Relaxed surfaces of PaNi5 (P6/mmm)

Miller indices refer to the conventional cell with roughly a = 4.8 Å, c = 4.0 Å. A slab's termination, or an adsorbate's site, needn't be the most stable one. Unless it was free, the lattice is the bulk crystal's, which may come from another functional.

A (11-20) slab (50 Ni and 10 Pa atoms, net moment 6.6 μB), relaxed in r2SCAN:
60
Lattice="7.8775 0 0 0 8.3038 0 0 0 27.4855" pbc="T T F"
Ni 1.969 2.854 7.991
Ni 1.969 5.449 7.991
Ni 1.969 0 8.973
Ni 0.009 1.344 8.957
Ni 3.93 1.344 8.957
Ni 0.009 6.96 8.957
Ni 3.93 6.96 8.957
Ni 5.908 0 9.153
Pa 0.044 4.152 9.186
Pa 3.895 4.152 9.186
Ni 5.908 2.207 9.998
Ni 5.908 6.097 9.998
Ni 1.969 2.035 10.186
Ni 1.969 6.269 10.186
Pa 0 0 11.274
Pa 3.939 0 11.274
Ni 3.946 2.734 11.39
Ni 7.87 2.734 11.39
Ni 1.969 4.152 11.393
Ni 5.908 4.152 11.421
Ni 3.946 5.57 11.39
Ni 7.87 5.57 11.39
Ni 5.908 2.021 12.504
Ni 5.908 6.283 12.504
Ni 1.969 2.084 12.59
Ni 1.969 6.22 12.59
Ni 1.969 0 13.737
Ni 5.908 0 13.749
Ni 0 1.355 13.743
Ni 3.939 1.355 13.743
Pa 0 4.152 13.743
Pa 3.939 4.152 13.743
Ni 0 6.949 13.743
Ni 3.939 6.949 13.743
Ni 5.908 2.084 14.896
Ni 5.908 6.22 14.896
Ni 1.969 2.021 14.982
Ni 1.969 6.283 14.982
Ni 0.008 2.734 16.095
Ni 3.931 2.734 16.095
Ni 1.969 4.152 16.064
Ni 5.908 4.152 16.093
Ni 0.008 5.57 16.095
Ni 3.931 5.57 16.095
Pa 0 0 16.211
Pa 3.939 0 16.211
Ni 5.908 2.035 17.3
Ni 5.908 6.269 17.3
Ni 1.969 2.207 17.487
Ni 1.969 6.097 17.487
Ni 1.969 0 18.333
Pa 3.983 4.152 18.299
Pa 7.834 4.152 18.299
Ni 5.908 0 18.512
Ni 3.947 1.344 18.528
Ni 7.869 1.344 18.528
Ni 3.947 6.96 18.528
Ni 7.869 6.96 18.528
Ni 5.908 2.854 19.494
Ni 5.908 5.449 19.494

A (11-20) slab (25 Ni and 5 Pa atoms, net moment 3.2 μB), relaxed in r2SCAN with the first 12 atoms held:
30
Lattice="3.9388 0 0 0 8.3038 0 0 0 26.2869" pbc="T T F"
Pa 0 0 11.346
Ni 0 2.768 11.346
Ni 1.969 4.152 11.346
Ni 0 5.536 11.346
Ni 1.969 2.076 12.544
Ni 1.969 6.228 12.544
Ni 1.969 0 13.743
Ni 0 1.384 13.743
Pa 0 4.152 13.743
Ni 0 6.92 13.743
Ni 1.969 2.076 14.941
Ni 1.969 6.228 14.941
Ni 1.969 2.777 7.946
Ni 1.969 5.527 7.946
Ni 1.969 0 8.932
Ni 0 1.355 8.909
Ni 0 6.949 8.909
Pa 0 4.152 9.062
Ni 1.969 2.012 10.16
Ni 1.969 6.292 10.16
Ni 0 2.717 16.098
Ni 1.969 4.152 16.06
Ni 0 5.587 16.098
Pa 0 0 16.164
Ni 1.969 2.273 17.529
Ni 1.969 6.031 17.529
Ni 1.969 0 18.231
Pa 0 4.152 18.209
Ni 0 1.292 18.446
Ni 0 7.012 18.446

A (11-21) slab (60 Ni and 12 Pa atoms, net moment 6.8 μB), relaxed in r2SCAN:
72
Lattice="6.2047 0 0 -1.2963 12.3415 0 0 0 27.7862" pbc="T T F"
Ni -1.245 12.187 8.133
Ni 1.114 1.8 8.762
Ni -0.845 9.847 8.825
Ni 3.198 10.891 8.779
Ni 0.118 4.098 8.888
Ni 4.321 5.362 8.864
Ni 1.903 5.903 8.853
Ni 0.07 7.43 8.888
Ni 1.001 11.975 8.852
Pa 4.599 1.491 8.978
Pa 3.692 7.797 8.961
Ni 2.364 3.681 9.582
Ni 1.382 9.71 9.735
Ni 2.617 1.53 10.658
Ni 4.44 3.524 10.667
Ni 0.491 2.661 10.829
Ni 1.794 7.612 10.796
Ni 3.603 9.641 10.815
Ni 2.388 11.694 10.809
Ni 3.094 5.532 10.885
Ni -0.392 8.633 10.857
Pa -0.574 11.688 10.877
Pa 0.045 5.534 10.978
Ni 4.79 1.354 11.702
Ni 3.95 7.535 11.941
Ni 2.888 0.369 12.826
Ni 0.692 1.332 12.85
Ni 3.725 11.591 12.832
Pa 2.541 3.305 12.852
Ni 5.547 3.312 12.874
Ni 2.112 6.368 12.889
Ni -0.048 7.438 12.919
Pa 1.861 9.484 12.861
Ni 4.933 9.514 12.862
Ni 4.29 5.365 12.957
Ni -0.265 11.491 13.803
Ni 0.265 5.27 13.983
Ni 1.915 11.396 14.829
Ni 1.954 1.108 14.913
Pa 4.96 1.114 14.934
Ni 0.604 3.088 14.936
Ni 1.272 7.247 14.924
Pa 4.344 7.277 14.926
Ni 0.048 9.323 14.867
Ni 4.093 10.393 14.897
Ni 4.613 4.051 14.96
Ni 2.479 5.17 14.955
Ni 2.255 9.226 15.846
Ni 2.711 3.066 16.084
Pa -0.045 11.228 16.809
Pa 0.574 5.074 16.909
Ni 0.392 8.128 16.929
Ni 3.111 11.229 16.901
Ni 0.806 1.759 16.957
Ni 3.817 5.067 16.977
Ni 2.602 7.121 16.971
Ni 4.41 9.149 16.991
Ni 3.061 0.895 17.119
Ni 4.884 2.89 17.128
Ni 4.822 7.051 18.051
Ni 5.137 0.738 18.204
Pa 2.902 2.929 18.808
Pa 2.512 8.964 18.825
Ni 1.178 0.322 18.898
Ni 5.204 4.787 18.934
Ni -0.07 9.331 18.898
Ni 4.301 10.858 18.934
Ni 1.884 11.399 18.922
Ni 0.182 2.62 19.024
Ni 3.007 5.87 19.007
Ni 0.845 6.915 18.961
Ni 1.245 4.574 19.653

A (10-10) slab (15 Ni and 3 Pa atoms, net moment 1.9 μB), relaxed in r2SCAN with the first 6 atoms held:
18
Lattice="3.9388 0 0 0 4.7942 0 0 0 26.5717" pbc="T T F"
Ni 1.969 0 11.902
Pa 0 2.397 11.902
Ni 0 0 13.286
Ni 1.969 1.199 13.978
Ni 1.969 3.596 13.978
Ni 0 2.397 14.67
Ni 1.969 2.397 7.697
Pa 0 0 7.97
Ni 0 2.397 9.045
Ni 1.969 1.189 9.77
Ni 1.969 3.605 9.77
Ni 0 0 10.554
Pa 0 0 16.004
Ni 1.969 2.397 16.071
Ni 0 2.397 17.556
Ni 1.969 1.185 18.074
Ni 1.969 3.609 18.074
Ni 0 0 18.443

A (0001) slab (15 Ni and 3 Pa atoms, net moment 2.2 μB), relaxed in r2SCAN with the first 6 atoms held:
18
Lattice="4.7942 0 0 -2.3971 4.1519 0 0 0 25.3469" pbc="T T F"
Ni 2.397 0 11.689
Ni -1.199 2.076 11.689
Ni 1.199 2.076 11.689
Pa 0 0 13.658
Ni 2.397 1.384 13.658
Ni 0 2.768 13.658
Ni 2.397 0 7.809
Ni -1.199 2.076 7.809
Ni 1.199 2.076 7.809
Pa 0 0 9.617
Ni 2.397 1.384 9.737
Ni 0 2.768 9.737
Ni 2.397 0 15.651
Ni -1.199 2.076 15.651
Ni 1.199 2.076 15.651
Pa 0 0 17.364
Ni 2.397 1.384 17.628
Ni 0 2.768 17.628

A (21-31) slab (80 Ni and 16 Pa atoms, net moment 8.7 μB), relaxed in r2SCAN:
96
Lattice="9.1906 0 0 4.1266 11.7032 0 0 0 27.1626" pbc="T T F"
Ni 7.59 0.303 8.11
Ni 11.331 9.273 8.084
Ni 10.275 6.751 8.257
Ni 8.855 8.614 8.537
Ni 6.797 2.526 8.613
Ni 4.803 11.207 8.605
Ni 2.888 5.299 8.688
Pa 9.519 11.007 8.72
Pa 7.555 4.898 8.83
Ni 4.943 4.132 9.004
Ni 6.905 10.052 9.036
Ni 2.559 0.691 9.284
Ni 4.751 6.503 9.251
Ni 4.584 8.91 9.296
Ni 2.571 3.107 9.423
Ni 10.019 4.76 9.698
Ni 4.614 1.891 9.805
Ni 6.67 7.817 9.789
Ni 12.184 10.605 9.945
Pa 9.315 1.745 9.955
Pa 11.373 7.724 10.133
Ni 8.696 6.725 10.27
Ni 6.698 0.903 10.447
Ni 6.323 3.269 10.799
Ni 8.411 9.108 10.769
Ni 6.24 5.698 10.95
Ni 8.268 11.513 10.965
Ni 2.791 1.712 11.386
Pa 3.749 4.514 11.401
Ni 8.326 4.586 11.399
Ni 4.832 7.579 11.362
Pa 5.784 10.345 11.385
Ni 10.366 10.447 11.5
Ni 10.411 3.48 11.781
Ni 10.246 5.86 12.007
Ni 12.474 9.346 11.978
Ni 8.199 0.008 12.078
Ni 7.963 2.416 12.311
Ni 9.962 8.249 12.392
Ni 0.87 1.307 12.789
Pa 5.459 1.308 12.843
Ni 6.531 4.31 12.925
Ni 2.921 7.15 12.864
Pa 7.505 7.187 12.868
Ni 8.505 10.093 12.924
Ni 2.933 0.245 13.324
Ni 5.034 6.109 13.335
Ni 2.682 2.641 13.567
Ni 4.82 8.461 13.596
Ni 2.469 4.993 13.828
Ni 4.57 10.857 13.839
Ni 8.188 1.01 14.239
Ni 10.163 6.792 14.237
Pa 9.188 3.915 14.295
Ni 4.581 3.952 14.298
Pa 11.234 9.794 14.32
Ni 6.632 9.796 14.374
Ni 6.732 2.853 14.771
Ni 8.73 8.686 14.851
Ni 8.494 11.094 15.085
Ni 4.219 1.756 15.184
Ni 6.447 5.242 15.155
Ni 6.283 7.622 15.382
Ni 6.327 0.655 15.663
Pa 1.719 0.757 15.777
Ni 2.671 3.523 15.801
Ni 8.368 6.516 15.764
Pa 3.754 6.588 15.762
Ni 4.712 9.39 15.777
Ni 10.453 5.404 16.213
Ni 12.552 11.293 16.198
Ni 8.282 1.994 16.393
Ni 10.37 7.833 16.363
Ni 9.995 10.199 16.716
Ni 7.998 4.377 16.892
Pa 5.32 3.378 17.029
Ni 4.509 0.497 17.217
Pa 7.379 9.357 17.207
Ni 10.023 3.286 17.373
Ni 12.079 9.211 17.357
Ni 6.674 6.342 17.465
Ni 4.931 7.995 17.739
Ni 2.919 2.192 17.867
Ni 2.752 4.599 17.912
Ni 4.944 10.411 17.879
Ni 0.597 1.05 18.126
Ni 2.559 6.97 18.159
Pa 9.138 6.205 18.332
Pa 7.174 0.095 18.442
Ni 4.615 5.804 18.475
Ni 9.896 8.576 18.55
Ni 7.838 2.488 18.626
Ni 6.827 11.598 18.558
Ni 6.418 4.351 18.905
Ni 5.362 1.829 19.078
Ni 9.103 10.799 19.052

A (20-21) slab (60 Ni and 12 Pa atoms, net moment 8.8 μB), relaxed in r2SCAN:
72
Lattice="9.2217 0 0 -2.4924 9.2588 0 0 0 26.5189" pbc="T T F"
Pa 0.324 0.08 8.233
Ni 3.173 3.4 8.5
Ni 1.977 7.923 8.489
Ni 1.059 2.346 8.638
Ni -0.367 7.765 8.637
Ni 5.506 2.679 8.748
Ni 4.871 5.119 8.714
Ni 4.323 7.363 8.707
Ni 6.138 0.429 8.768
Ni 7.834 2.077 9.041
Ni 6.611 6.778 8.997
Pa 2.171 5.544 9.636
Pa 3.62 0.98 9.72
Ni 6.784 4.329 9.942
Ni 5.43 8.91 10.227
Ni -0.182 3.682 10.4
Ni -0.793 5.988 10.39
Ni 4.441 3.752 10.538
Ni 3.166 8.207 10.538
Ni -1.497 8.236 10.64
Ni 0.347 1.388 10.653
Ni 2.097 3.07 10.785
Ni 0.844 7.655 10.803
Pa 5.508 6.39 11.398
Pa 6.778 1.885 11.46
Ni 2.108 0.565 12.022
Ni 0.844 5.19 12.03
Ni 7.761 4.586 12.236
Ni 3.816 2.269 12.304
Ni 1.946 9.215 12.314
Ni 3.14 4.569 12.369
Ni 2.508 6.882 12.391
Ni 6.519 9.193 12.404
Ni 5.461 3.965 12.693
Ni 4.227 8.57 12.658
Pa 0.891 2.734 13.264
Pa -0.393 7.33 13.255
Ni 4.258 6.099 13.826
Ni 5.493 1.494 13.861
Ni 3.201 0.871 14.115
Ni 7.212 3.182 14.128
Ni 7.774 0.849 14.204
Ni 6.579 5.494 14.15
Ni 5.904 7.795 14.215
Ni 1.959 5.478 14.283
Ni 0.882 0.24 14.497
Ni -0.346 4.874 14.488
Pa 4.212 3.673 15.121
Pa 2.942 8.179 15.059
Ni -0.346 2.409 15.715
Ni -1.599 6.994 15.734
Ni 1.995 1.827 15.879
Ni 0.152 8.676 15.865
Ni 6.553 1.857 15.981
Ni 5.279 6.311 15.981
Ni 1.291 4.076 16.129
Ni 0.681 6.382 16.119
Ni 4.29 1.154 16.292
Ni 2.936 5.735 16.577
Pa 6.1 9.084 16.799
Pa 7.549 4.52 16.883
Ni 3.108 3.286 17.522
Ni 1.886 7.987 17.478
Ni 6.075 0.376 17.75
Ni 5.396 2.701 17.812
Ni 4.849 4.945 17.805
Ni 4.214 7.385 17.771
Ni 0.865 2.299 17.881
Ni -0.561 7.718 17.881
Ni 7.743 2.141 18.03
Ni 6.546 6.664 18.019
Pa 2.667 0.725 18.285

A (21-30) slab (70 Ni and 14 Pa atoms, net moment 7.4 μB), relaxed in r2SCAN:
84
Lattice="7.8775 0 0 0 12.6843 0 0 0 26.4849" pbc="T T F"
Ni 1.997 10.161 8.117
Ni 7.869 1.603 8.214
Pa 0.02 4.216 8.256
Ni 1.969 0.386 8.621
Ni 3.943 1.671 8.587
Ni 5.885 7.208 8.644
Ni 1.942 7.579 8.592
Ni 0.013 11.746 8.744
Ni 5.915 0.4 8.756
Ni 3.928 11.758 8.862
Ni 1.862 2.66 9.302
Ni 6.014 2.688 9.287
Pa 3.977 9.066 9.449
Pa 7.852 9.129 9.437
Ni 0.014 6.389 9.677
Ni 3.914 6.356 9.777
Ni 1.935 5.029 9.957
Ni 5.936 5.02 9.96
Ni 5.939 11.12 9.993
Ni 3.934 3.694 10.064
Ni 1.94 11.323 10.146
Ni 7.874 3.642 10.632
Pa 7.876 0.851 10.791
Pa 3.932 0.94 10.926
Ni 1.944 7.195 10.918
Ni 5.927 7.179 10.934
Ni 3.946 10.885 11.387
Ni 7.868 10.85 11.483
Ni 5.783 3.219 11.641
Ni 2.088 3.24 11.663
Ni 1.987 9.5 11.697
Ni 5.889 9.488 11.727
Ni 3.938 8.077 11.95
Ni 7.874 8.161 11.967
Pa 3.933 5.354 12.364
Ni 5.883 11.791 12.423
Pa 0.011 5.497 12.518
Ni 1.996 11.762 12.489
Ni 0.004 2.709 12.942
Ni 3.936 2.695 13.083
Ni 1.97 1.357 13.242
Ni 5.909 1.361 13.242
Ni 1.968 7.718 13.238
Ni 5.907 7.684 13.247
Ni 7.875 0.023 13.401
Ni 3.943 0.01 13.543
Ni 5.934 3.64 13.996
Pa 3.95 9.905 13.967
Ni 1.945 3.612 14.062
Pa 7.872 10.049 14.121
Ni 3.935 7.241 14.518
Ni 0 7.325 14.535
Ni 1.95 5.914 14.758
Ni 5.925 5.902 14.788
Ni 1.844 12.183 14.843
Ni 6.026 12.162 14.822
Ni 3.93 4.553 15.002
Ni 0.007 4.517 15.098
Pa 7.871 1.778 15.559
Ni 1.988 8.223 15.551
Ni 5.883 8.207 15.567
Pa 3.937 1.867 15.694
Ni 3.936 11.761 15.853
Ni 5.879 4.079 16.339
Ni 7.872 11.708 16.421
Ni 2 4.283 16.492
Ni 1.997 10.382 16.525
Ni 5.874 10.373 16.528
Ni 7.853 9.046 16.708
Ni 3.953 9.013 16.808
Pa 0.038 6.336 17.036
Pa 3.913 6.273 17.048
Ni 2.076 0.03 17.198
Ni 5.8 0.058 17.183
Ni 7.867 3.644 17.623
Ni 1.976 2.318 17.729
Ni 3.952 3.656 17.741
Ni 1.947 8.195 17.841
Ni 0.005 1.047 17.897
Ni 5.907 2.332 17.864
Ni 5.881 7.823 17.893
Pa 3.959 11.186 18.229
Ni 3.931 1.115 18.27
Ni 5.936 5.242 18.368

A (30-31) slab (80 Ni and 16 Pa atoms, net moment 10.2 μB), relaxed in r2SCAN:
96
Lattice="9.5884 0 0 2.3971 12.5245 0 0 0 25.9457" pbc="T T F"
Ni 2.694 2.87 7.942
Ni 3.601 9.754 8.449
Ni 2.383 7.641 8.523
Ni 7.153 7.721 8.528
Ni 10.736 9.747 8.47
Ni 5.927 9.787 8.502
Ni 8.392 9.785 8.489
Pa 4.728 3.663 8.71
Ni 4.749 11.865 8.682
Pa 9.557 4.003 8.787
Ni 9.58 11.828 8.763
Ni 2.204 5.283 8.963
Ni 7.554 5.493 9.01
Ni 2.387 11.651 9.412
Ni 1.156 1.243 9.518
Ni 7.155 11.631 9.477
Ni 3.563 1.192 9.58
Ni 7.156 3.214 9.638
Ni 5.992 1.162 9.686
Ni 8.343 1.174 9.707
Pa 4.802 7.623 9.765
Pa 9.563 7.643 9.775
Ni 2.328 3.138 10.216
Ni 2.398 9.339 10.378
Ni 7.178 9.311 10.41
Ni 5.922 4.926 10.789
Ni 2.369 6.985 10.896
Ni 3.584 4.966 10.96
Ni 7.19 6.955 11.007
Pa 4.771 11.19 11.011
Ni 4.75 2.756 11.058
Ni 9.572 2.754 11.084
Ni 1.116 4.954 11.087
Pa 9.594 11.162 11.064
Ni 8.292 4.819 11.161
Ni 4.735 0.423 11.573
Ni 9.655 0.42 11.561
Pa 7.196 2.308 12.28
Ni 4.855 6.527 12.304
Ni 3.6 8.576 12.303
Ni 10.774 8.58 12.308
Ni 7.165 10.685 12.344
Ni 9.497 6.517 12.399
Ni 5.99 8.597 12.364
Ni 8.379 8.609 12.365
Ni 2.415 10.665 12.363
Pa 2.38 2.257 12.512
Ni 4.834 4.228 12.897
Ni 9.549 4.167 13.049
Pa 2.415 6.139 13.434
Ni 4.885 1.878 13.547
Ni 9.527 1.868 13.641
Ni 9.614 10.235 13.602
Ni 4.777 10.254 13.583
Ni 3.591 12.343 13.642
Ni 6.006 12.34 13.637
Ni 8.401 12.311 13.581
Ni 10.79 12.322 13.582
Pa 7.187 6.087 13.665
Ni 4.728 7.975 14.385
Ni 9.648 7.973 14.373
Ni 6.09 3.576 14.784
Ni 7.192 1.441 14.939
Ni 3.679 3.441 14.859
Ni 4.811 5.641 14.862
Ni 9.632 5.639 14.888
Pa 2.42 9.73 14.935
Pa 7.185 9.758 14.882
Ni 2.425 1.41 15.05
Ni 1.21 3.429 14.986
Ni 8.461 3.469 15.157
Ni 9.601 11.608 15.536
Ni 4.794 11.581 15.568
Ni 2.466 5.257 15.729
Pa 4.819 0.753 16.17
Pa 9.581 0.772 16.18
Ni 6.039 7.221 16.239
Ni 7.227 5.182 16.308
Ni 8.391 7.233 16.259
Ni 3.639 7.152 16.428
Ni 10.82 7.203 16.366
Ni 4.805 9.269 16.533
Ni 9.624 9.289 16.469
Ni 6.829 2.902 16.935
Ni 2.591 3.112 16.983
Pa 4.826 4.393 17.159
Pa 9.655 4.732 17.236
Ni 7.2 9.091 17.182
Ni 2.442 9.055 17.264
Ni 7.229 0.675 17.417
Ni 2.411 0.754 17.423
Ni 10.852 11.133 17.444
Ni 8.388 11.135 17.457
Ni 3.59 11.166 17.496
Ni 6.043 11.173 17.475
Ni 2.1 5.525 18.004
